Relaxed point defects in In2Ca3Si3O12 (Ia-3d)

Each is one defect in a periodic cell, named by the atoms that it adds and removes. Nearby atoms may have rearranged, and its site needn't be the most stable one. Unless it was free, the lattice is the bulk crystal's, which may come from another functional.

One interstitial H atom (Ca12HIn8O48Si12, net moment 1 μB), relaxed in r2SCAN with the lattice free:
81
Lattice="6.1881 6.1649 -6.2332 6.1301 6.1638 6.1746 6.1771 -6.2116 6.1755" pbc="T T T"
O 7.299 3.705 -3.658
Ca 7.791 6.017 -3.335
In 3.125 3.105 -3.139
O 9.809 5.014 -2.464
O 5.744 5.57 -2.054
Ca 6.195 3.081 -1.603
O 3.795 3.646 -1.182
O 9.937 8.746 -1.158
O 8.619 2.565 -1.144
O 8.139 6.763 -0.729
O 11.739 4.131 -0.542
Ca 9.264 4.606 -0.057
In 6.168 0.007 0.006
Si 9.271 1.519 -0.046
Ca 3.07 1.568 -0.043
Si 9.31 7.734 -0.036
O 5.54 2.003 0.433
O 6.839 4.195 0.443
O 11.68 10.335 0.43
O 1.961 -0.508 0.579
O 8.176 0.48 0.61
O 10.35 6.629 0.585
O 9.92 2.572 1.048
Ca 12.404 3.041 1.499
Si 6.182 3.094 1.488
Si 12.323 9.231 1.468
O 11.9 0.613 1.903
O 12.815 5.495 1.936
O 5.769 -0.74 2.001
O 3.691 0.938 2.31
O 9.808 -1.114 2.391
O 8.743 5.066 2.407
O 7.262 2.424 2.538
O 5.079 3.747 2.518
O 11.233 8.584 2.521
In 3.077 3.019 2.938
Si 10.858 -0.009 3.022
In 9.24 3.07 3.037
Ca 10.784 6.168 3.044
Si 4.69 -0.091 3.071
Ca 7.768 -0.013 3.061
Si 13.861 6.122 3.052
Si 7.694 6.164 3.055
O 7.314 -2.491 3.611
O 11.23 3.727 3.575
O 9.829 1.101 3.668
O 14.89 5.013 3.689
O 8.738 7.27 3.697
O 13.226 2.211 3.889
O 6.639 5.515 4.145
O 5.697 0.606 4.174
O 12.815 6.774 4.152
H 13.713 1.591 4.523
Si 6.199 -3.129 4.642
Ca 6.128 3.054 4.595
Si 12.13 3.091 4.77
O 8.602 3.556 5.043
O 8.175 -0.442 5.42
O 10.32 5.656 5.506
O 16.485 6.636 5.459
O 6.824 -4.244 5.672
O 12.898 4.164 5.725
O 11.524 1.99 5.821
Si 9.256 -1.521 6.053
In 12.311 -0.036 6.142
Si 9.213 4.619 6.148
Ca 15.382 4.586 6.066
In 6.181 -0.038 6.162
Ca 9.202 1.546 6.202
O 6.785 1.969 6.661
O 10.338 -0.506 6.772
O 8.532 -2.534 7.089
O 14.801 2.554 7.225
O 9.828 3.612 7.294
Ca 12.332 3.057 7.776
O 12.837 0.603 8.123
O 8.72 1.054 8.621
Ca 10.762 -0.078 9.216
In 9.235 3.027 9.279
O 11.229 2.393 9.764
In 12.281 -0.049 12.307
